Relaxed structures from a DFT study of N on Si's site next to a vacancy of Si in Si (Fd-3m)

They can include metastable forms and reference structures, such as a clean host or a free molecule. Learned potentials proposed many of the starting structures, and made any amorphous part.

A periodic cell (NSi214, net moment 1 μB), relaxed in HSE06:
215
Lattice="16.3327 0 0 0 0 16.3327 0 -16.3327 0" pbc="T T T"
Si 0.673 -15.659 0.682
Si 6.134 -15.655 0.673
Si 11.579 -15.652 0.674
Si 3.383 -12.94 0.658
Si 8.851 -12.929 0.658
Si 14.291 -12.936 0.668
Si 0.668 -10.235 0.656
Si 6.121 -10.21 0.673
Si 11.573 -10.203 0.659
Si 3.4 -7.492 0.689
Si 8.85 -7.481 0.678
Si 14.291 -7.474 0.671
Si 0.679 -4.77 0.708
Si 6.132 -4.761 0.694
Si 11.583 -4.748 0.682
Si 3.401 -2.044 0.713
Si 8.885 -2.032 0.677
Si 14.297 -2.037 0.687
Si 4.752 -14.296 2.023
Si 10.206 -14.288 2.026
Si 15.648 -14.291 2.043
Si 2.034 -11.577 2.035
Si 7.489 -11.567 2.027
Si 12.933 -11.559 2.024
Si 4.766 -8.848 2.045
Si 10.217 -8.836 2.033
Si 15.657 -8.833 2.03
Si 7.496 -0.679 2.05
Si 2.045 -6.125 2.064
Si 7.494 -6.12 2.05
Si 12.947 -6.085 2.067
Si 4.769 -3.4 2.067
Si 10.233 -3.388 2.062
Si 15.651 -3.39 2.066
Si 2.025 -0.679 2.065
Si 12.938 -0.672 2.05
Si 3.399 -15.65 3.409
Si 8.856 -15.638 3.412
Si 14.286 -15.638 3.419
Si 0.677 -12.934 3.408
Si 6.107 -12.922 3.378
Si 11.558 -12.912 3.382
Si 3.389 -10.202 3.398
Si 8.843 -10.192 3.389
Si 14.289 -10.188 3.385
Si 0.668 -7.459 3.432
Si 6.121 -7.476 3.407
Si 11.573 -7.462 3.399
Si 3.394 -4.75 3.431
Si 8.853 -4.748 3.409
Si 0.657 -2.026 3.444
Si 6.116 -2.03 3.434
Si 11.587 -2.016 3.439
Si 14.286 -4.692 3.476
Si 7.456 -14.286 4.743
Si 10.195 -11.553 4.75
Si 15.652 -11.549 4.745
Si 2.044 -14.289 4.777
Si 12.909 -14.265 4.752
Si 4.76 -11.558 4.755
Si 2.034 -8.838 4.773
Si 7.489 -8.83 4.764
Si 12.933 -8.827 4.756
Si 4.763 -6.115 4.778
Si 10.223 -6.095 4.772
Si 15.653 -6.065 4.821
Si 2.025 -3.384 4.8
Si 7.494 -3.39 4.78
Si 4.72 -0.681 4.809
Si 10.224 -0.658 4.794
Si 15.634 -0.648 4.817
Si 12.956 -3.279 4.89
Si 6.115 -15.651 6.127
Si 3.409 -12.925 6.122
Si 8.787 -12.893 6.09
Si 14.268 -12.897 6.093
Si 0.677 -10.211 6.131
Si 6.108 -10.181 6.119
Si 11.558 -10.186 6.109
Si 3.383 -7.462 6.137
Si 8.851 -7.461 6.126
Si 14.291 -7.471 6.133
Si 6.123 -4.747 6.139
Si 11.584 -4.727 6.146
Si 8.859 -2.025 6.142
Si 0.674 -15.635 6.161
Si 11.557 -15.583 6.163
Si 0.651 -4.662 6.22
Si 3.327 -2.024 6.211
Si 14.266 -1.82 6.346
Si 10.125 -14.248 7.444
Si 15.635 -14.233 7.428
Si 4.76 -14.29 7.487
Si 2.043 -11.58 7.486
Si 12.91 -11.556 7.461
Si 7.456 -11.546 7.483
Si 4.752 -8.827 7.493
Si 10.206 -8.83 7.485
Si 15.648 -8.846 7.488
Si 2.02 -6.097 7.507
Si 7.499 -6.1 7.498
Si 12.937 -6.108 7.495
Si 4.748 -3.395 7.503
Si 10.247 -3.354 7.51
Si 7.476 -0.678 7.492
Si 15.634 -3.251 7.649
Si 1.932 -0.668 7.627
Si 12.914 -0.312 7.781
Si 8.837 -15.649 8.846
Si 0.673 -12.965 8.831
Si 11.557 -12.967 8.779
Si 6.115 -12.93 8.847
Si 3.399 -10.213 8.847
Si 8.856 -10.215 8.835
Si 14.286 -10.222 8.835
Si 11.579 -7.477 8.849
Si 3.409 -15.657 8.854
Si 0.673 -7.486 8.855
Si 6.133 -7.476 8.852
Si 3.392 -4.754 8.866
Si 8.877 -4.736 8.859
Si 14.294 -4.747 8.862
Si 6.123 -2.045 8.858
Si 11.607 -1.959 8.881
Si 0.55 -1.896 9.211
Si 12.913 -14.583 9.843
Si 1.932 -14.431 10.198
Si 7.476 -14.295 10.207
Si 4.72 -11.613 10.211
Si 10.224 -11.598 10.187
Si 15.634 -11.62 10.177
Si 2.025 -8.868 10.208
Si 7.496 -8.853 10.208
Si 12.938 -8.854 10.201
Si 4.754 -6.133 10.222
Si 10.261 -6.081 10.215
Si 15.659 -6.117 10.221
Si 7.479 -3.415 10.217
Si 13.061 -3.276 10.209
Si 4.761 -0.693 10.223
Si 10.164 -0.702 10.231
Si 2.047 -3.4 10.259
N 15.983 -1.007 10.536
Si 14.266 -13.149 11.35
Si 0.549 -16.015 11.425
Si 14.648 -1.898 11.427
Si 11.607 -15.685 11.488
Si 11.587 -10.242 11.546
Si 6.123 -15.661 11.574
Si 3.326 -13.014 11.553
Si 8.859 -12.946 11.555
Si 0.657 -10.248 11.555
Si 6.116 -10.238 11.56
Si 3.401 -7.516 11.573
Si 8.885 -7.48 11.562
Si 14.297 -7.491 11.567
Si 0.711 -4.794 11.601
Si 6.135 -4.79 11.581
Si 11.652 -4.685 11.561
Si 3.442 -2.077 11.607
Si 8.823 -2.06 11.59
Si 15.634 -14.452 12.78
Si 12.956 -11.693 12.809
Si 13.061 -0.68 12.805
Si 4.748 -14.306 12.924
Si 10.247 -14.313 12.884
Si 2.025 -11.604 12.914
Si 7.495 -11.584 12.919
Si 4.769 -8.871 12.93
Si 10.233 -8.865 12.917
Si 15.651 -8.869 12.92
Si 7.512 -6.14 12.935
Si 12.947 -6.112 12.923
Si 10.232 -3.397 12.927
Si 15.697 -3.398 12.928
Si 2.047 -0.73 12.929
Si 7.479 -0.688 12.944
Si 2.058 -6.16 12.953
Si 4.796 -3.432 12.962
Si 0.651 -13.023 14.191
Si 14.286 -10.28 14.222
Si 11.652 -2.031 14.214
Si 3.392 -15.669 14.283
Si 8.877 -15.662 14.265
Si 14.294 -15.665 14.277
Si 6.123 -12.942 14.276
Si 11.584 -12.95 14.256
Si 3.394 -10.234 14.28
Si 8.853 -10.212 14.277
Si 0.678 -7.511 14.299
Si 6.132 -7.498 14.29
Si 11.583 -7.486 14.277
Si 3.412 -4.783 14.312
Si 8.871 -4.765 14.294
Si 14.307 -4.75 14.28
Si 0.711 -2.071 14.323
Si 6.136 -2.051 14.319
Si 2.02 -14.31 15.626
Si 7.499 -14.302 15.629
Si 12.937 -14.299 15.638
Si 4.763 -11.581 15.645
Si 10.223 -11.576 15.625
Si 15.653 -11.624 15.594
Si 7.494 -8.853 15.649
Si 12.947 -8.87 15.615
Si 15.663 -6.118 15.648
Si 12.947 -3.394 15.641
Si 10.261 -0.685 15.61
Si 15.659 -0.691 15.646
Si 2.045 -8.867 15.654
Si 4.777 -6.137 15.666
Si 10.227 -6.128 15.657
Si 2.058 -3.423 15.689
Si 7.512 -3.406 15.669
Si 4.755 -0.692 15.662
